Relaxed structures: Fm-3m LaH2(110) on Fm-3m SrF2(110)

1 cell of LaH2(110) on 1 of SrF2(110), with [1-10] along [1-10]; the film is strained by +2.2% and +2.2% in the plane and −0.9% along its normal. The learned potential PET-MAD placed the film on the substrate, for up to three pairs of terminations. DFT then relaxed up to 6 Å on each side of the interface, with the rest of the substrate held and the rest of the film rigid, and the same atoms of each slab alone.

The interface (18 F, 12 H, 6 La and 9 Sr atoms), relaxed in r2SCAN+rVV10:
45
Lattice="4.0827 0 0 0 5.7739 0 0 0 43.2" pbc="T T F"
F 2.042 1.354 7.459
F 2.042 4.419 7.451
Sr 0 0 7.587
Sr 2.04 2.887 9.411
F 0.001 1.447 9.498
F 0.001 4.326 9.497
Sr 4.082 0 11.535
F 2.042 1.446 11.501
F 2.042 4.326 11.5
F 0 1.444 13.556
Sr 2.041 2.887 13.556
F 0 4.33 13.556
Sr 0 0 15.598
F 2.041 1.444 15.598
F 2.041 4.33 15.598
F 0 1.444 17.639
Sr 2.041 2.887 17.639
F 0 4.33 17.639
Sr 0 0 19.682
F 2.042 1.442 19.679
F 2.042 4.333 19.679
F 0.001 1.444 21.726
Sr 2.042 2.888 21.715
F 0.001 4.332 21.726
Sr 0.001 0.001 23.78
F 2.042 1.469 23.765
F 2.042 4.307 23.765
H 0.002 1.495 25.815
H 0.002 4.283 25.815
La 2.043 2.889 25.896
La 0.003 0.002 27.818
H 2.044 1.401 27.785
H 2.044 4.377 27.785
H 0.004 1.463 29.794
La 2.045 2.889 29.777
H 0.004 4.315 29.794
La 0.006 0.002 31.749
H 2.042 1.444 31.745
H 2.044 4.332 31.746
H 0.001 1.503 33.723
H 4.08 4.277 33.721
La 2.044 2.888 33.783
La 0.01 0.006 35.471
H 2.045 1.311 35.702
H 2.049 4.467 35.7

The strained slab of Fm-3m LaH2(110) alone (12 H and 6 La atoms), relaxed in r2SCAN+rVV10:
18
Lattice="4.0827 0 0 0 5.7739 0 0 0 23.04" pbc="T T F"
H 0.01 1.573 6.615
H 0.01 4.204 6.615
La 2.051 2.889 6.771
La 0.008 0.002 8.527
H 2.049 1.401 8.552
H 2.049 4.377 8.552
H 0.008 1.45 10.543
La 2.05 2.888 10.546
H 0.008 4.326 10.543
La 0.011 0 12.508
H 2.047 1.442 12.504
H 2.049 4.331 12.506
H 0.005 1.501 14.482
La 2.049 2.887 14.542
H 0.002 4.275 14.48
La 0.015 0.005 16.23
H 2.05 1.309 16.461
H 2.054 4.465 16.459
